Relaxed structures from a DFT study of the etch step (*Si)3Si• + HF(g) → (*Si)3SiF + H(g) (the dangling bond taking F from HF) on Si(111), with one F on each top Si atom

They can include metastable forms and reference structures, such as a clean host or a free molecule. Learned potentials proposed many of the starting structures, and made any amorphous part.

A slab (F9H9Si54), relaxed in r2SCAN+rVV10 with the first 27 atoms held:
72
Lattice="11.531 0 0 -5.7655 9.9861 0 0 0 22.5" pbc="T T F"
H 1.922 1.11 6
H 5.766 1.11 6
H 9.609 1.11 6
H 0 4.438 6
H 3.844 4.438 6
H 7.687 4.438 6
H -1.922 7.767 6
H 1.922 7.767 6
H 5.766 7.767 6
Si 1.922 1.11 7.495
Si 5.766 1.11 7.495
Si 9.609 1.11 7.495
Si 0 4.438 7.495
Si 3.844 4.438 7.495
Si 7.687 4.438 7.495
Si -1.922 7.767 7.495
Si 1.922 7.767 7.495
Si 5.766 7.767 7.495
Si 0 0 8.28
Si 3.844 0 8.28
Si 7.687 0 8.28
Si -1.922 3.329 8.28
Si 1.922 3.329 8.28
Si 5.766 3.329 8.28
Si -3.844 6.658 8.28
Si 0 6.658 8.28
Si 3.844 6.658 8.28
Si 0 0 10.628
Si 3.844 0 10.628
Si 7.688 0 10.628
Si -1.921 3.329 10.628
Si 1.922 3.329 10.628
Si 5.766 3.329 10.628
Si -3.843 6.657 10.628
Si 0 6.657 10.628
Si 3.844 6.658 10.628
Si 0.001 2.219 11.413
Si 3.845 2.219 11.414
Si 7.688 2.219 11.414
Si -1.921 5.548 11.414
Si 1.923 5.548 11.414
Si 5.767 5.548 11.414
Si -3.843 8.876 11.414
Si 0.001 8.876 11.414
Si 3.845 8.876 11.414
Si 0 2.219 13.768
Si 3.844 2.219 13.769
Si 7.688 2.219 13.769
Si -1.921 5.548 13.769
Si 1.922 5.548 13.769
Si 5.766 5.548 13.769
Si -3.843 8.877 13.769
Si 0 8.877 13.769
Si 3.844 8.877 13.769
Si 1.923 1.109 14.526
Si 5.767 1.109 14.526
Si 9.61 1.109 14.527
Si 0.001 4.438 14.526
Si 3.845 4.438 14.526
Si 7.688 4.438 14.526
Si -1.921 7.767 14.527
Si 1.923 7.767 14.526
Si 5.767 7.767 14.526
F 1.922 1.109 16.128
F 5.768 1.109 16.129
F 9.612 1.11 16.129
F 0.002 4.436 16.129
F 3.846 4.438 16.129
F 7.689 4.437 16.129
F -1.92 7.767 16.129
F 1.923 7.766 16.129
F 5.767 7.766 16.129
